Relaxed structures from a DFT study of interstitial H near the interface of amorphous HfO2 on amorphous SiO2

They can include metastable forms and reference structures, such as a clean host or a free molecule. Learned potentials proposed many of the starting structures, and made any amorphous part.

A periodic cell (HHf40O150Si35, charge -1), relaxed in r2SCAN:
226
Lattice="11 0 0 0 11 0 0 0 24.3671" pbc="T T T"
O 7.047 3.693 0.067
Si 7.999 2.373 0.192
Hf 8.052 7.339 0.184
Hf 3.338 10.769 0.208
O 1.243 3.264 0.55
O 0.832 8.763 0.591
O 7.021 1.259 0.912
Hf 4.336 7.598 0.904
O 9.311 2.791 1.088
O 1.67 0.305 1.242
Hf 10.617 4.594 1.179
O 6.25 8 1.214
O 9.044 8.711 1.402
Hf 10.847 10.446 1.428
O 8.733 5.831 1.527
Hf 7.267 10.078 1.476
O 4.018 0.897 1.843
O 3.472 9.293 1.854
O 8.995 0.136 1.978
Hf 2.284 2.128 2.062
O 0.682 5.85 2.272
O 4.155 3.378 2.516
O 3.456 6.702 2.47
Hf 5.653 1.957 2.704
O 0.127 1.312 2.896
O 5.845 10.779 2.915
O 7.375 3.011 2.99
O 0.207 9.129 3.005
Hf 9.218 1.866 3.12
O 9.832 4.104 3.241
Hf 1.63 7.609 3.221
Hf 7.92 4.968 3.272
O 7.53 9.102 3.287
O 1.474 3.422 3.373
Hf 9.339 8.271 3.409
Hf 3.744 10.457 3.487
O 6.007 5.487 3.64
Hf 4.035 5.103 3.716
O 2.542 0.997 3.883
O 8.149 0.573 4.356
Hf 0.423 4.949 4.357
O 8.372 6.667 4.373
O 10.932 7.079 4.381
O 2.757 8.76 4.442
O 5.296 1.653 4.605
O 2.209 5.95 4.591
Hf 6.673 10.069 4.842
Hf 1.082 1.905 4.968
O 9.966 2.28 5.165
O 4.685 10.159 5.213
O 3.844 3.833 5.297
O 9.266 9.088 5.292
O 7.685 4.434 5.473
O 4.512 6.302 5.521
O 6.182 8.161 5.477
O 0.224 0.095 5.631
O 1.257 3.776 5.806
Hf 6.579 6.226 5.784
Hf 9.168 0.315 6.081
O 10.22 5.282 6.051
Hf 4.122 8.343 6.117
Hf 9.851 7.289 6.2
Hf 4.345 2.128 6.325
O 2.323 1.476 6.584
Hf 9.127 3.594 6.605
Hf 2.802 5.097 6.644
O 7.268 10.637 6.69
O 8.134 6.819 7.106
O 0.459 8.012 7.134
O 8.349 1.827 7.155
Hf 0.819 10.043 7.186
O 3.056 7.051 7.331
H 4.44 5.005 7.432
O 2.765 9.687 7.355
O 4.85 0.539 7.542
O 5.865 2.882 7.486
O 9.773 10.261 7.745
O 5.075 8.708 7.895
O 10.94 3.024 8.002
O 3.27 3.373 7.959
O 1.298 5.449 8.085
O 6.011 5.959 8.063
Hf 6.727 0.988 8.214
Hf 1.741 2.165 8.508
O 8.788 4.248 8.503
O 0.825 0.375 8.664
Hf 1.708 7.389 8.788
Hf 5.035 4.104 9.006
Hf 7.847 6.059 9.01
Hf 3.994 10.312 8.953
Hf 10.824 4.613 9.246
O 9.854 6.485 9.293
Hf 4.978 7.402 9.382
O 3.221 1.158 9.527
O 8.413 1.109 9.637
O 0.447 8.907 9.586
O 6.091 10.422 9.581
O 3.215 8.465 9.677
Hf 10.065 10.794 9.704
O 3.784 5.822 9.813
O 7.001 7.617 9.9
O 5.939 2.179 9.955
O 6.815 4.628 10.134
O 1.356 3.513 10.274
Hf 7.918 2.932 10.528
O 1.113 6.271 10.533
O 9.087 9.274 10.686
O 3.983 3.656 10.869
O 9.806 3.695 10.896
Hf 10.46 7.685 10.907
Hf 7.077 9.395 11.003
O 10.855 0.917 11.088
Hf 4.209 1.698 11.294
O 5.157 8.339 11.335
O 3.926 10.588 11.285
Hf 2.611 5.049 11.394
Hf 0.25 2.619 11.882
O 9.027 6.639 11.942
Si 4.21 9.324 12.23
O 7.346 10.923 12.187
O 2.396 1.924 12.312
O 7.801 2.48 12.412
O 0.39 7.973 12.596
O 5.395 1.591 12.869
O 3.525 5.9 12.942
Si 6.959 1.232 13.036
O 1.046 4.36 12.954
O 7.303 8.241 13.003
O 2.968 8.689 13.05
Si 8.435 7.087 13.348
O 5.235 9.769 13.444
Si 1.887 1.454 13.804
O 0.346 1.902 13.763
O 2.04 10.883 13.998
Si 0.092 7.658 14.136
O 9.665 4.186 14.246
O 7.737 5.907 14.204
Si 6.19 8.688 14.156
Si 4.341 6.056 14.319
O 9.489 7.837 14.339
Si 0.265 4.599 14.395
O 5.382 7.321 14.392
Si 2.344 9.373 14.392
O 7.389 0.964 14.582
O 5.09 4.631 14.573
O 0.458 6.179 14.637
O 2.808 2.208 14.882
O 1.006 8.688 14.973
Si 8.432 4.778 15.143
O 7.055 9.407 15.324
O 3.425 9.328 15.596
O 7.238 3.834 15.745
O 3.473 6.311 15.689
Si 7.633 10.898 15.749
O 0.717 3.915 15.791
Si 5.618 3.943 15.947
O 4.951 2.496 16.276
O 9.179 10.96 16.265
Si 3.398 2.045 16.37
O 9.182 5.43 16.419
O 3.104 0.558 16.906
O 0.295 1.476 16.853
O 6.789 0.318 17.058
Si 0.891 2.992 17.097
Si 4.204 6.255 17.144
Si 3.354 9.986 17.067
O 5.079 4.876 17.184
O 2.494 2.964 17.36
O 5.316 7.408 17.391
Si 9.997 0.7 17.461
O 4.738 9.872 17.816
Si 8.943 5.746 17.975
O 2.332 9.138 17.991
O 7.622 6.597 18.136
O 9.141 1.853 18.249
Si 6.162 10.414 18.218
O 3.093 6.54 18.29
O 0.149 3.527 18.447
O 10.196 6.581 18.533
Si 6.442 7.561 18.546
O 7.021 9.077 18.54
O 10.38 10.62 18.613
O 8.701 4.384 18.804
Si 2.595 7.913 19.033
Si 9.69 3.147 19.071
O 5.988 0.311 19.526
O 1.229 7.598 19.771
Si 10.683 7.242 19.916
O 5.901 7.129 20.014
Si 9.905 10.227 20.12
O 3.652 8.393 20.178
O 9.888 8.618 20.244
O 8.426 10.785 20.433
Si 7.036 0.544 20.712
O 9.701 2.898 20.684
O 7.231 2.13 20.818
O 10.485 6.173 21.121
Si 4.737 7.565 21.06
O 10.906 10.911 21.194
Si 8.39 2.884 21.649
O 3.959 6.283 21.668
O 7.84 4.354 22.016
O 6.36 10.99 22.056
O 5.434 8.51 22.196
O 1 1.875 22.592
O 5.221 4.234 22.645
Si 0.432 0.339 22.658
O 2.609 4.118 22.744
Si 10.663 6.57 22.691
O 1.027 7.506 22.658
Si 3.891 5.15 22.847
O 1.734 10.286 22.949
Si 6.16 9.72 23.005
O 8.573 2.065 23.05
Si 6.701 4.642 23.15
O 9.416 7.436 23.162
Si 2.001 2.804 23.492
O 6.771 6.172 23.566
Si 1.599 8.689 23.568
O 10.772 5.315 23.716
O 3.202 8.616 23.833
O 7.524 9.321 23.778
O 10.459 0.046 23.882
O 3.149 1.797 24.04
O 3.93 5.928 24.252
O 5.287 10.243 24.283

A periodic cell (HHf40O150Si35, charge +1), relaxed in r2SCAN:
226
Lattice="11 0 0 0 11 0 0 0 24.3671" pbc="T T T"
Hf 8.066 7.43 0.041
O 7.062 3.758 0.141
Si 7.987 2.397 0.202
Hf 3.305 10.753 0.237
O 0.778 8.729 0.513
O 1.225 3.265 0.55
O 7.002 1.291 0.938
Hf 4.338 7.601 0.916
O 9.306 2.826 1.093
Hf 10.664 4.622 1.106
O 6.258 8.017 1.215
O 1.621 0.259 1.297
O 8.776 5.842 1.298
Hf 10.802 10.366 1.341
O 9.034 8.713 1.388
Hf 7.25 10.08 1.485
O 3.971 0.882 1.885
O 3.427 9.269 1.899
O 9.008 0.152 1.964
Hf 2.222 2.106 2.073
O 0.641 5.899 2.287
O 4.143 3.362 2.504
O 3.452 6.696 2.499
Hf 5.642 1.951 2.67
O 0.163 1.439 2.947
Hf 7.883 4.978 2.874
O 5.826 10.779 2.928
O 7.372 3.01 3.002
O 0.187 9.098 2.981
Hf 9.222 1.88 3.112
O 9.759 4.181 3.199
Hf 1.641 7.628 3.246
O 7.55 9.123 3.295
O 1.502 3.501 3.387
Hf 9.331 8.234 3.401
Hf 3.715 10.461 3.516
O 5.99 5.377 3.6
Hf 3.985 5.059 3.68
O 2.557 1.037 3.955
O 8.267 6.524 4.163
Hf 0.337 5.003 4.328
O 8.171 0.569 4.361
O 10.89 7.102 4.44
O 2.752 8.767 4.489
O 5.34 1.683 4.602
O 2.167 5.978 4.611
Hf 6.663 10.082 4.841
Hf 1.066 1.978 4.966
O 9.959 2.327 5.164
O 3.81 3.835 5.316
O 9.233 9.026 5.302
O 4.671 10.21 5.252
O 6.123 8.174 5.411
O 4.515 6.238 5.544
Hf 6.592 6.191 5.555
O 0.25 0.149 5.665
O 1.206 3.872 5.819
O 7.476 4.348 5.944
O 10.107 5.318 6.018
Hf 9.18 0.322 6.084
Hf 4.141 8.351 6.134
Hf 4.333 2.101 6.255
Hf 9.857 7.33 6.294
O 2.349 1.615 6.62
Hf 2.728 5.138 6.589
Hf 9.198 3.588 6.684
O 7.277 10.63 6.698
H 6.523 3.498 6.811
O 8.018 6.848 7.016
O 0.506 8.064 7.137
O 8.378 1.813 7.18
Hf 0.843 10.114 7.236
O 5.925 2.941 7.422
O 3.142 7.014 7.42
O 2.788 9.744 7.36
O 4.874 0.635 7.589
O 9.794 10.273 7.752
O 3.42 3.652 7.943
O 5.077 8.745 7.9
O 10.969 3.089 8.027
O 1.25 5.498 8.035
O 5.772 5.773 8.141
Hf 6.781 0.929 8.249
Hf 1.807 2.267 8.533
O 8.788 4.229 8.591
O 0.832 0.501 8.681
Hf 1.679 7.412 8.802
Hf 7.761 6.047 8.89
Hf 4.017 10.332 8.968
O 9.784 6.529 9.198
Hf 5.052 4.081 9.293
Hf 10.814 4.665 9.3
Hf 4.91 7.368 9.35
O 3.27 1.251 9.52
O 0.436 8.946 9.587
O 6.106 10.435 9.589
O 8.425 1.127 9.654
O 3.182 8.482 9.664
Hf 10.073 10.808 9.733
O 6.95 7.598 9.805
O 5.941 2.241 9.924
O 3.762 5.791 9.939
O 6.837 4.66 10.207
O 1.378 3.53 10.289
Hf 7.968 2.961 10.541
O 1.041 6.255 10.505
O 9.054 9.269 10.65
O 9.839 3.715 10.934
Hf 10.401 7.687 10.89
O 3.98 3.65 11.046
Hf 7.058 9.339 11.02
O 10.831 0.893 11.147
O 5.123 8.313 11.292
O 3.899 10.567 11.251
Hf 4.149 1.661 11.391
Hf 2.564 5.068 11.497
Hf 0.252 2.601 11.921
O 8.983 6.636 11.895
Si 4.184 9.293 12.207
O 7.36 10.894 12.153
O 2.354 1.873 12.345
O 7.826 2.455 12.4
O 0.351 7.934 12.567
O 5.425 1.553 12.858
Si 6.996 1.198 13.023
O 1.051 4.343 12.977
O 3.482 5.924 13.013
O 7.27 8.206 12.984
O 2.931 8.691 13.021
Si 8.403 7.047 13.325
O 5.23 9.743 13.395
O 0.317 1.91 13.798
Si 1.846 1.429 13.862
O 1.99 10.861 14.012
Si 0.064 7.631 14.12
O 7.714 5.853 14.157
Si 6.175 8.678 14.157
O 9.663 4.165 14.251
O 9.459 7.797 14.308
Si 0.255 4.581 14.43
Si 4.328 6.053 14.382
O 5.368 7.319 14.419
Si 2.318 9.351 14.387
O 7.422 0.938 14.56
O 5.071 4.622 14.598
O 0.449 6.163 14.63
O 2.8 2.191 14.894
O 0.978 8.663 14.949
Si 8.413 4.753 15.134
O 7.055 9.405 15.3
O 3.419 9.308 15.566
O 7.23 3.802 15.735
Si 7.66 10.884 15.741
O 0.716 3.908 15.821
O 3.474 6.303 15.754
Si 5.614 3.92 15.964
O 9.207 10.95 16.244
O 4.952 2.467 16.273
Si 3.401 2.022 16.386
O 9.143 5.443 16.398
O 3.097 0.53 16.895
O 0.308 1.464 16.863
Si 3.373 9.961 17.044
O 6.828 0.314 17.05
Si 0.902 2.976 17.126
O 5.092 4.843 17.212
Si 4.216 6.223 17.204
O 2.506 2.947 17.374
O 5.324 7.38 17.445
Si 10.003 0.689 17.459
O 4.776 9.861 17.754
Si 8.947 5.741 17.965
O 2.371 9.104 17.974
O 7.636 6.59 18.19
Si 6.182 10.41 18.201
O 9.15 1.842 18.253
O 3.109 6.503 18.354
O 0.169 3.504 18.479
O 10.217 6.578 18.484
O 7.038 9.076 18.55
Si 6.46 7.561 18.584
O 10.355 10.597 18.608
O 8.724 4.377 18.793
Si 2.608 7.902 19.044
Si 9.698 3.135 19.078
O 5.988 0.309 19.506
O 1.219 7.639 19.757
Si 10.681 7.248 19.868
O 5.928 7.154 20.066
Si 9.882 10.211 20.112
O 3.651 8.39 20.202
O 9.857 8.601 20.232
O 8.416 10.788 20.474
Si 7.017 0.553 20.703
O 9.687 2.892 20.698
O 7.21 2.141 20.817
O 10.507 6.159 21.067
Si 4.74 7.574 21.084
O 10.916 10.887 21.171
Si 8.37 2.886 21.647
O 3.98 6.285 21.707
O 6.305 0.027 22.049
O 7.842 4.357 22.049
O 5.41 8.528 22.24
Si 0.441 0.34 22.618
O 1.012 1.876 22.578
Si 10.722 6.572 22.618
O 1.088 7.502 22.588
O 5.228 4.222 22.702
O 2.625 4.112 22.772
Si 3.902 5.15 22.875
O 1.747 10.294 22.948
Si 6.12 9.768 23.005
O 8.527 2.074 23.065
O 9.482 7.457 23.098
Si 6.706 4.663 23.172
Si 1.999 2.799 23.492
Si 1.607 8.684 23.521
O 6.764 6.205 23.551
O 10.853 5.334 23.664
O 10.457 0.056 23.842
O 7.51 9.385 23.762
O 3.197 8.624 23.865
O 3.107 1.783 24.107
O 3.935 5.927 24.289
O 5.269 10.267 24.316

A periodic cell (HHf40O150Si35, charge -1), relaxed in r2SCAN:
226
Lattice="11 0 0 0 11 0 0 0 24.3671" pbc="T T T"
O 7.035 3.662 0.044
Si 7.989 2.336 0.161
Hf 8.056 7.319 0.161
Hf 3.354 10.758 0.191
O 1.258 3.223 0.553
O 0.839 8.715 0.621
O 7.008 1.214 0.857
Hf 4.336 7.586 0.899
O 9.32 2.761 1.028
Hf 10.607 4.568 1.127
O 1.685 0.239 1.218
O 6.257 7.968 1.216
O 8.754 5.748 1.408
O 9.036 8.665 1.419
Hf 10.837 10.423 1.427
Hf 7.256 10.069 1.473
O 3.992 0.881 1.848
O 3.513 9.277 1.857
O 8.978 0.116 1.972
Hf 2.212 2.063 2.091
O 0.618 5.853 2.284
O 3.405 6.693 2.447
O 4.102 3.354 2.47
Hf 5.638 1.959 2.678
O 0.146 1.288 2.762
O 7.4 2.937 2.876
O 0.179 9.129 3.033
O 5.866 10.83 2.952
Hf 9.263 1.844 3.101
Hf 7.918 4.89 3.141
O 9.832 4.062 3.173
Hf 1.6 7.615 3.219
O 7.527 9.107 3.292
O 1.453 3.401 3.429
Hf 9.319 8.245 3.429
Hf 3.746 10.437 3.492
Hf 3.946 5.06 3.64
O 5.956 5.375 3.571
O 2.54 0.978 3.912
O 8.307 6.607 4.213
Hf 0.34 4.974 4.335
O 8.228 0.552 4.377
O 10.879 7.099 4.447
O 2.771 8.75 4.426
O 5.401 1.844 4.627
O 2.128 5.984 4.553
Hf 6.718 10.022 4.874
Hf 1.244 2.007 5.087
O 10.096 2.276 5.139
O 3.594 3.826 5.193
O 4.74 10.165 5.187
O 7.844 4.32 5.252
O 9.24 9.049 5.348
O 6.137 8.095 5.434
O 4.41 6.285 5.477
Hf 6.512 6.055 5.56
O 0.388 0.149 5.729
O 1.198 3.921 5.865
Hf 9.295 0.29 6.054
O 10.184 5.323 6.068
Hf 4.154 8.353 6.097
H 5.654 4.377 6.174
Hf 4.654 2.502 6.346
Hf 9.825 7.284 6.309
Hf 9.151 3.577 6.552
Hf 2.735 5.196 6.569
O 2.552 1.763 6.654
O 7.376 10.584 6.711
O 7.956 6.644 7.008
O 8.468 1.777 7.121
O 0.495 8.007 7.181
O 2.874 9.827 7.192
Hf 0.914 10.024 7.258
O 4.975 0.687 7.439
O 3.152 7.061 7.448
O 6.133 2.853 7.818
O 9.877 10.316 7.786
O 3.553 3.806 7.925
O 5.109 8.775 7.87
O 0.03 3.009 8.031
O 1.282 5.492 8.059
Hf 6.872 0.906 8.188
O 8.814 4.258 8.437
O 5.686 5.793 8.384
Hf 1.887 2.273 8.508
O 1.036 0.429 8.717
Hf 4.051 10.467 8.814
Hf 1.76 7.348 8.941
Hf 7.737 6.023 8.953
Hf 10.797 4.64 9.213
O 9.729 6.543 9.167
Hf 5.201 3.952 9.283
Hf 4.873 7.479 9.361
O 3.443 1.403 9.503
O 6.099 10.467 9.548
O 3.173 8.721 9.578
O 0.439 8.899 9.637
O 8.474 1.078 9.658
Hf 10.172 10.781 9.746
O 6.939 7.646 9.817
O 3.398 6.184 10.023
O 6.965 4.588 10.241
O 5.99 2.2 10.259
O 1.403 3.558 10.28
O 0.87 6.19 10.529
Hf 7.996 2.851 10.621
O 9.06 9.315 10.679
O 9.842 3.715 10.886
Hf 10.333 7.647 10.868
O 4.006 3.796 10.992
Hf 7.047 9.403 10.972
O 10.872 0.93 11.144
O 5.102 8.421 11.306
O 3.939 10.718 11.325
Hf 4.242 1.762 11.441
Hf 2.52 5.124 11.483
Hf 0.283 2.659 11.879
O 8.887 6.635 11.882
Si 4.172 9.405 12.221
O 7.239 10.913 12.196
O 2.383 1.991 12.36
O 7.903 2.416 12.503
O 0.322 7.851 12.547
O 5.423 1.663 13.018
O 0.987 4.406 12.99
O 7.21 8.231 12.99
O 2.88 8.77 12.966
Si 6.974 1.218 13.105
O 3.433 5.941 13.059
Si 8.335 7.065 13.312
O 5.163 9.771 13.49
Si 1.845 1.499 13.842
O 0.317 1.975 13.78
O 1.961 10.926 13.997
Si 0.018 7.625 14.101
O 7.662 5.873 14.169
Si 6.134 8.69 14.177
O 9.623 4.195 14.286
O 9.412 7.806 14.279
Si 2.251 9.401 14.334
Si 0.217 4.606 14.443
Si 4.288 6.064 14.408
O 5.332 7.328 14.46
O 7.437 0.912 14.626
O 5.039 4.633 14.633
O 0.402 6.188 14.7
O 2.792 2.214 14.918
O 0.901 8.72 14.884
Si 8.375 4.791 15.15
O 7.043 9.379 15.334
O 3.317 9.31 15.542
O 7.207 3.828 15.766
O 0.692 3.917 15.83
O 3.447 6.3 15.795
Si 7.686 10.837 15.779
Si 5.589 3.919 15.985
O 9.249 10.884 16.247
O 4.95 2.454 16.297
Si 3.393 2.02 16.399
O 9.102 5.503 16.405
O 0.322 1.451 16.849
O 3.085 0.532 16.919
Si 3.355 9.956 17.014
O 6.917 0.272 17.127
Si 0.897 2.971 17.117
O 5.052 4.816 17.248
Si 4.186 6.202 17.239
Si 10.027 0.661 17.449
O 2.499 2.951 17.385
O 5.312 7.337 17.491
O 4.813 9.843 17.602
Si 8.949 5.741 17.984
O 2.396 9.111 17.998
O 9.153 1.821 18.207
Si 6.165 10.37 18.212
O 7.647 6.586 18.261
O 3.078 6.494 18.385
O 0.163 3.483 18.475
O 10.233 6.552 18.515
Si 6.434 7.511 18.641
O 6.979 9.034 18.628
O 10.396 10.6 18.622
O 8.718 4.348 18.758
Si 9.686 3.106 19.051
Si 2.606 7.907 19.07
O 5.906 0.259 19.518
O 1.214 7.666 19.786
Si 10.68 7.244 19.9
O 5.895 7.064 20.102
Si 9.871 10.207 20.113
O 3.675 8.393 20.202
O 9.837 8.595 20.221
O 8.387 10.779 20.383
Si 6.982 0.512 20.683
O 9.661 2.849 20.66
O 7.176 2.099 20.784
O 10.501 6.164 21.098
Si 4.719 7.538 21.112
O 10.858 10.876 21.208
Si 8.345 2.844 21.616
O 3.901 6.276 21.702
O 7.813 4.319 21.986
O 6.338 10.951 22.041
O 5.421 8.476 22.248
O 0.97 1.844 22.6
O 5.204 4.223 22.633
Si 0.407 0.305 22.663
Si 10.681 6.546 22.67
O 1.035 7.491 22.66
O 2.596 4.086 22.751
Si 3.869 5.124 22.864
O 8.537 2.021 23.01
Si 6.167 9.699 23.017
O 1.709 10.253 22.951
Si 6.689 4.62 23.132
O 9.43 7.403 23.15
Si 2 2.759 23.485
O 6.77 6.15 23.548
Si 1.593 8.667 23.586
O 10.812 5.277 23.67
O 3.201 8.605 23.836
O 7.54 9.306 23.773
O 10.436 0.007 23.887
O 3.16 1.737 23.969
O 3.927 5.896 24.272
O 5.31 10.215 24.308

A periodic cell (HHf40O150Si35, net moment 1 μB), relaxed in r2SCAN:
226
Lattice="11 0 0 0 11 0 0 0 24.3671" pbc="T T T"
O 7.036 3.694 0.072
Si 7.987 2.37 0.185
Hf 8.046 7.354 0.154
Hf 3.334 10.768 0.21
O 1.228 3.262 0.557
O 0.829 8.742 0.604
O 7.013 1.257 0.919
Hf 4.337 7.598 0.898
O 9.307 2.794 1.074
Hf 10.61 4.598 1.141
O 6.25 8.007 1.224
O 1.665 0.28 1.26
O 9.033 8.711 1.407
Hf 10.835 10.435 1.41
O 8.736 5.817 1.472
Hf 7.253 10.084 1.478
O 3.999 0.899 1.859
O 3.462 9.283 1.865
O 8.996 0.14 1.983
Hf 2.25 2.111 2.065
O 0.655 5.864 2.273
O 4.152 3.381 2.517
O 3.443 6.704 2.469
Hf 5.649 1.961 2.704
O 0.149 1.353 2.88
O 5.832 10.805 2.94
O 7.376 3.01 2.961
O 0.193 9.15 3.015
Hf 9.233 1.872 3.107
O 9.825 4.107 3.215
Hf 7.922 4.961 3.186
Hf 1.617 7.636 3.2
O 7.523 9.13 3.3
O 1.493 3.442 3.403
Hf 9.326 8.29 3.409
Hf 3.726 10.452 3.491
O 5.994 5.477 3.624
Hf 4.008 5.097 3.68
O 2.546 1.006 3.907
Hf 0.38 4.988 4.319
O 8.337 6.661 4.312
O 8.165 0.589 4.363
O 10.904 7.107 4.39
O 2.751 8.755 4.448
O 5.357 1.726 4.643
O 2.176 5.984 4.579
Hf 6.664 10.088 4.854
Hf 1.133 1.962 4.992
O 10.018 2.283 5.16
O 4.675 10.181 5.218
O 3.771 3.856 5.285
O 9.255 9.098 5.312
O 7.773 4.396 5.412
O 6.126 8.163 5.442
O 4.468 6.276 5.549
O 0.297 0.14 5.693
Hf 6.559 6.202 5.661
O 1.23 3.868 5.823
H 6.158 4.155 5.89
O 10.192 5.319 6.031
Hf 9.204 0.316 6.065
Hf 4.117 8.358 6.119
Hf 9.826 7.304 6.218
Hf 4.454 2.235 6.351
O 2.429 1.65 6.619
Hf 9.213 3.574 6.625
Hf 2.729 5.155 6.575
O 7.294 10.639 6.7
O 8.383 1.825 7.141
O 8.042 6.775 7.052
O 0.46 8.028 7.133
O 2.773 9.723 7.341
Hf 0.822 10.069 7.254
O 3.133 7.021 7.43
O 4.884 0.569 7.524
O 5.927 2.873 7.641
O 9.791 10.303 7.767
O 3.435 3.7 7.926
O 5.074 8.736 7.889
O 10.983 3.062 7.997
O 1.252 5.493 8.042
O 5.812 5.775 8.118
Hf 6.774 0.965 8.222
Hf 1.83 2.251 8.504
O 8.797 4.245 8.5
O 0.869 0.482 8.693
Hf 1.675 7.402 8.801
Hf 7.779 6.031 8.945
Hf 4.025 10.338 8.93
Hf 5.106 4.019 9.258
Hf 10.815 4.644 9.262
O 9.782 6.5 9.261
Hf 4.905 7.369 9.341
O 3.322 1.279 9.493
O 8.43 1.125 9.644
O 0.426 8.942 9.578
O 6.097 10.442 9.582
O 3.181 8.489 9.658
Hf 10.078 10.809 9.736
O 6.943 7.602 9.814
O 3.77 5.797 9.927
O 5.957 2.201 10.079
O 6.872 4.629 10.208
O 1.383 3.53 10.268
O 1.054 6.264 10.508
Hf 7.965 2.913 10.584
O 9.055 9.274 10.659
O 9.837 3.699 10.905
Hf 10.403 7.684 10.896
O 3.984 3.642 11.019
Hf 7.048 9.356 10.997
O 10.821 0.894 11.158
O 5.122 8.325 11.293
O 3.896 10.582 11.253
Hf 4.202 1.664 11.385
Hf 2.585 5.066 11.457
Hf 0.274 2.61 11.896
O 8.982 6.641 11.916
Si 4.178 9.304 12.2
O 7.328 10.896 12.164
O 2.368 1.882 12.33
O 7.837 2.442 12.45
O 0.35 7.937 12.577
O 5.415 1.562 12.921
O 1.036 4.355 12.965
O 3.481 5.913 13.003
O 7.263 8.216 12.99
O 2.924 8.695 13.015
Si 6.983 1.191 13.056
Si 8.399 7.064 13.338
O 5.21 9.743 13.409
Si 1.855 1.436 13.838
O 0.328 1.922 13.782
O 1.984 10.866 14.01
Si 0.06 7.634 14.126
O 7.712 5.872 14.18
Si 6.16 8.675 14.155
O 9.652 4.17 14.256
O 9.456 7.815 14.321
Si 0.248 4.581 14.415
Si 4.319 6.046 14.37
O 5.357 7.313 14.416
Si 2.312 9.355 14.379
O 7.43 0.917 14.586
O 5.068 4.618 14.598
O 0.435 6.163 14.638
O 2.805 2.185 14.887
O 0.977 8.665 14.954
Si 8.412 4.763 15.143
O 7.036 9.387 15.316
O 3.407 9.308 15.566
O 7.227 3.812 15.746
O 3.464 6.295 15.745
O 0.712 3.904 15.807
Si 7.654 10.858 15.761
Si 5.608 3.918 15.964
O 4.95 2.464 16.277
O 9.203 10.911 16.267
Si 3.397 2.017 16.379
O 9.15 5.444 16.409
O 0.3 1.456 16.848
O 3.093 0.528 16.899
Si 3.359 9.956 17.045
O 6.826 0.294 17.07
Si 0.894 2.97 17.108
O 5.075 4.837 17.212
Si 4.203 6.219 17.195
O 2.497 2.941 17.365
O 5.318 7.369 17.436
Si 10.007 0.674 17.46
O 4.761 9.85 17.755
Si 8.946 5.734 17.976
O 2.354 9.101 17.976
O 9.145 1.829 18.239
O 7.632 6.583 18.189
Si 6.166 10.393 18.216
O 3.096 6.504 18.344
O 0.157 3.496 18.461
O 10.212 6.563 18.518
Si 6.446 7.541 18.585
O 7.018 9.058 18.563
O 10.387 10.604 18.621
O 8.711 4.362 18.787
Si 2.599 7.899 19.047
Si 9.69 3.122 19.067
O 5.967 0.289 19.522
O 1.222 7.62 19.777
Si 10.68 7.24 19.899
O 5.907 7.12 20.057
Si 9.891 10.213 20.12
O 3.656 8.395 20.187
O 9.864 8.604 20.236
O 8.415 10.782 20.433
Si 7.017 0.535 20.703
O 9.685 2.877 20.682
O 7.208 2.122 20.81
O 10.487 6.17 21.107
Si 4.729 7.564 21.08
O 10.896 10.889 21.199
Si 8.37 2.872 21.64
O 3.94 6.289 21.689
O 7.83 4.345 22.016
O 6.341 10.989 22.054
O 5.418 8.506 22.229
O 0.99 1.87 22.596
Si 0.424 0.333 22.653
O 5.21 4.232 22.651
Si 10.668 6.572 22.669
O 1.03 7.51 22.654
O 2.6 4.115 22.758
Si 3.882 5.148 22.857
O 8.549 2.053 23.045
Si 6.15 9.727 23.01
O 1.727 10.285 22.966
Si 6.693 4.639 23.147
O 9.424 7.439 23.154
Si 1.989 2.801 23.494
O 6.766 6.17 23.567
Si 1.595 8.685 23.574
O 10.783 5.315 23.692
O 3.198 8.619 23.842
O 7.519 9.333 23.781
O 10.45 0.041 23.879
O 3.128 1.793 24.062
O 3.927 5.92 24.268
O 5.287 10.247 24.303
